Relaxed surfaces of ZnCoS2 (P-4m2)

Miller indices refer to the conventional cell with roughly a = 3.8 Å, c = 5.3 Å. A slab's termination, or an adsorbate's site, needn't be the most stable one. Unless it was free, the lattice is the bulk crystal's, which may come from another functional.

A (100) slab (6 Co, 12 S and 6 Zn atoms), relaxed in r2SCAN with the first 8 atoms held:
24
Lattice="6.516 0 0 -2.1693 6.1443 0 0 0 23.4279" pbc="T T F"
Co 3.258 0 10.773
S 5.397 0.792 10.773
Co -1.085 3.072 10.773
S 1.054 3.864 10.773
Zn 0 0 12.655
S 2.206 0.744 12.655
Zn 2.173 3.072 12.655
S 4.379 3.817 12.655
S 5.466 0.743 6.838
S 1.123 3.815 6.838
Co -0.814 2.881 7.382
Co 1.359 5.953 7.382
Zn 6.465 0.036 8.811
Zn 2.122 3.108 8.811
S 2.183 0.76 8.914
S 4.357 3.832 8.914
S 5.388 0.798 14.537
S 1.046 3.87 14.537
Co 3.246 0.008 14.577
Co 5.419 3.081 14.577
Zn 2.476 2.858 15.986
Zn -1.866 5.93 15.986
S 2.279 0.692 16.525
S 4.453 3.764 16.525

A (112) slab (12 Co, 24 S and 12 Zn atoms), relaxed in r2SCAN:
48
Lattice="5.3219 0 0 0 15.0491 0 0 0 23.4834" pbc="T T F"
S 4.043 3.789 6.947
S 3.985 7.495 6.879
S 4.043 11.314 6.947
S 3.985 15.02 6.879
Co 2.861 5.627 7.367
Co 2.861 13.152 7.367
Zn 2.961 1.883 7.458
Zn 2.961 9.408 7.458
Zn 5.235 7.514 8.814
Zn 5.235 15.038 8.814
Co 5.239 3.757 8.87
S 1.257 5.605 8.928
Co 5.239 11.281 8.87
S 1.257 13.129 8.928
S 1.257 1.904 8.968
S 1.257 9.429 8.968
S 3.928 3.727 10.749
S 3.928 11.252 10.749
S 3.944 0.025 10.799
Co 2.598 1.867 10.828
Zn 2.6 5.647 10.837
S 3.944 7.55 10.799
Co 2.598 9.392 10.828
Zn 2.6 13.172 10.837
Zn 5.261 3.749 12.647
Zn 5.261 11.274 12.647
Co 5.259 0.004 12.656
S 1.283 1.846 12.685
S 1.267 5.669 12.734
Co 5.259 7.529 12.656
S 1.283 9.371 12.685
S 1.267 13.194 12.734
S 3.918 7.492 14.516
S 3.918 15.016 14.516
S 3.918 3.791 14.555
Co 2.578 5.639 14.614
S 3.918 11.316 14.555
Co 2.578 13.164 14.614
Zn 2.574 1.882 14.67
Zn 2.574 9.407 14.67
Zn 0.3 7.513 16.026
Zn 0.3 15.037 16.026
Co 0.2 3.769 16.117
Co 0.2 11.294 16.117
S 1.382 5.607 16.536
S 1.382 13.131 16.536
S 1.324 1.901 16.604
S 1.324 9.426 16.604

A (201) slab (12 Co, 24 S and 12 Zn atoms), relaxed in r2SCAN with the first 20 atoms held:
48
Lattice="7.5263 0 0 -3.7632 11.2848 0 0 0 24.2334" pbc="T T F"
S 1.882 3.797 10.128
S 5.645 3.797 10.128
Co -1.882 10.655 10.558
Co 1.882 10.655 10.558
S 0 0.585 10.988
S 3.763 0.585 10.988
Zn 0 7.52 11.445
Zn 3.763 7.52 11.445
S -1.882 8.812 11.902
S 1.882 8.812 11.902
Co 1.882 4.385 12.332
Co 5.645 4.385 12.332
S 0 5.6 12.761
S 3.763 5.6 12.761
Zn 0 1.25 13.219
Zn 3.763 1.25 13.219
S 1.882 2.542 13.676
S 5.645 2.542 13.676
Co -1.882 9.4 14.106
Co 1.882 9.4 14.106
S 0 2.185 7.265
S 3.763 2.185 7.265
Co 1.882 1.095 7.483
Co 5.645 1.095 7.483
S -1.882 10.238 8.247
S 1.882 10.238 8.247
Zn 0 9.028 8.411
Zn 3.763 9.028 8.411
Co -1.882 5.712 9.053
Co 1.882 5.712 9.053
S 0 6.916 9.121
S 3.763 6.916 9.121
Zn 0 2.497 9.583
Zn 3.763 2.497 9.583
S 0 10.623 14.525
S 3.763 10.623 14.525
Zn 0 6.42 15.047
Zn 3.763 6.42 15.047
S -1.882 7.638 15.465
S 1.882 7.638 15.465
Co 1.882 3.248 15.88
Co 5.645 3.248 15.88
S 0 4.36 16.195
S 3.763 4.36 16.195
Zn 0 0.585 16.441
Zn 3.763 0.585 16.441
S 1.882 1.453 17.3
S 5.645 1.453 17.3

A (101) slab (8 Co, 16 S and 8 Zn atoms), relaxed in r2SCAN with the first 16 atoms held:
32
Lattice="6.516 0 0 0 7.5263 0 0 0 24.028" pbc="T T F"
Zn 4.343 0 10.082
Co 1.085 1.882 10.082
Zn 4.343 3.763 10.082
Co 1.085 5.645 10.082
S 2.137 0 10.827
S 2.137 3.763 10.827
S 5.462 1.882 10.874
S 5.462 5.645 10.874
Zn 2.169 0 13.154
Co 5.427 1.882 13.154
Zn 2.169 3.763 13.154
Co 5.427 5.645 13.154
S 6.48 0 13.899
S 3.288 1.882 13.946
S 6.48 3.763 13.899
S 3.288 5.645 13.946
Co 3.323 1.882 7.206
Co 3.323 5.645 7.206
Zn 6.512 0 7.571
Zn 6.512 3.763 7.571
S 4.311 0 7.711
S 4.311 3.763 7.711
S 1.188 1.882 7.754
S 1.188 5.645 7.754
Co 3.251 1.882 16.247
Co 3.251 5.645 16.247
Zn 0.082 0 16.308
Zn 0.082 3.763 16.308
S 4.264 0 16.824
S 4.264 3.763 16.824
S 1.163 1.882 17.056
S 1.163 5.645 17.056
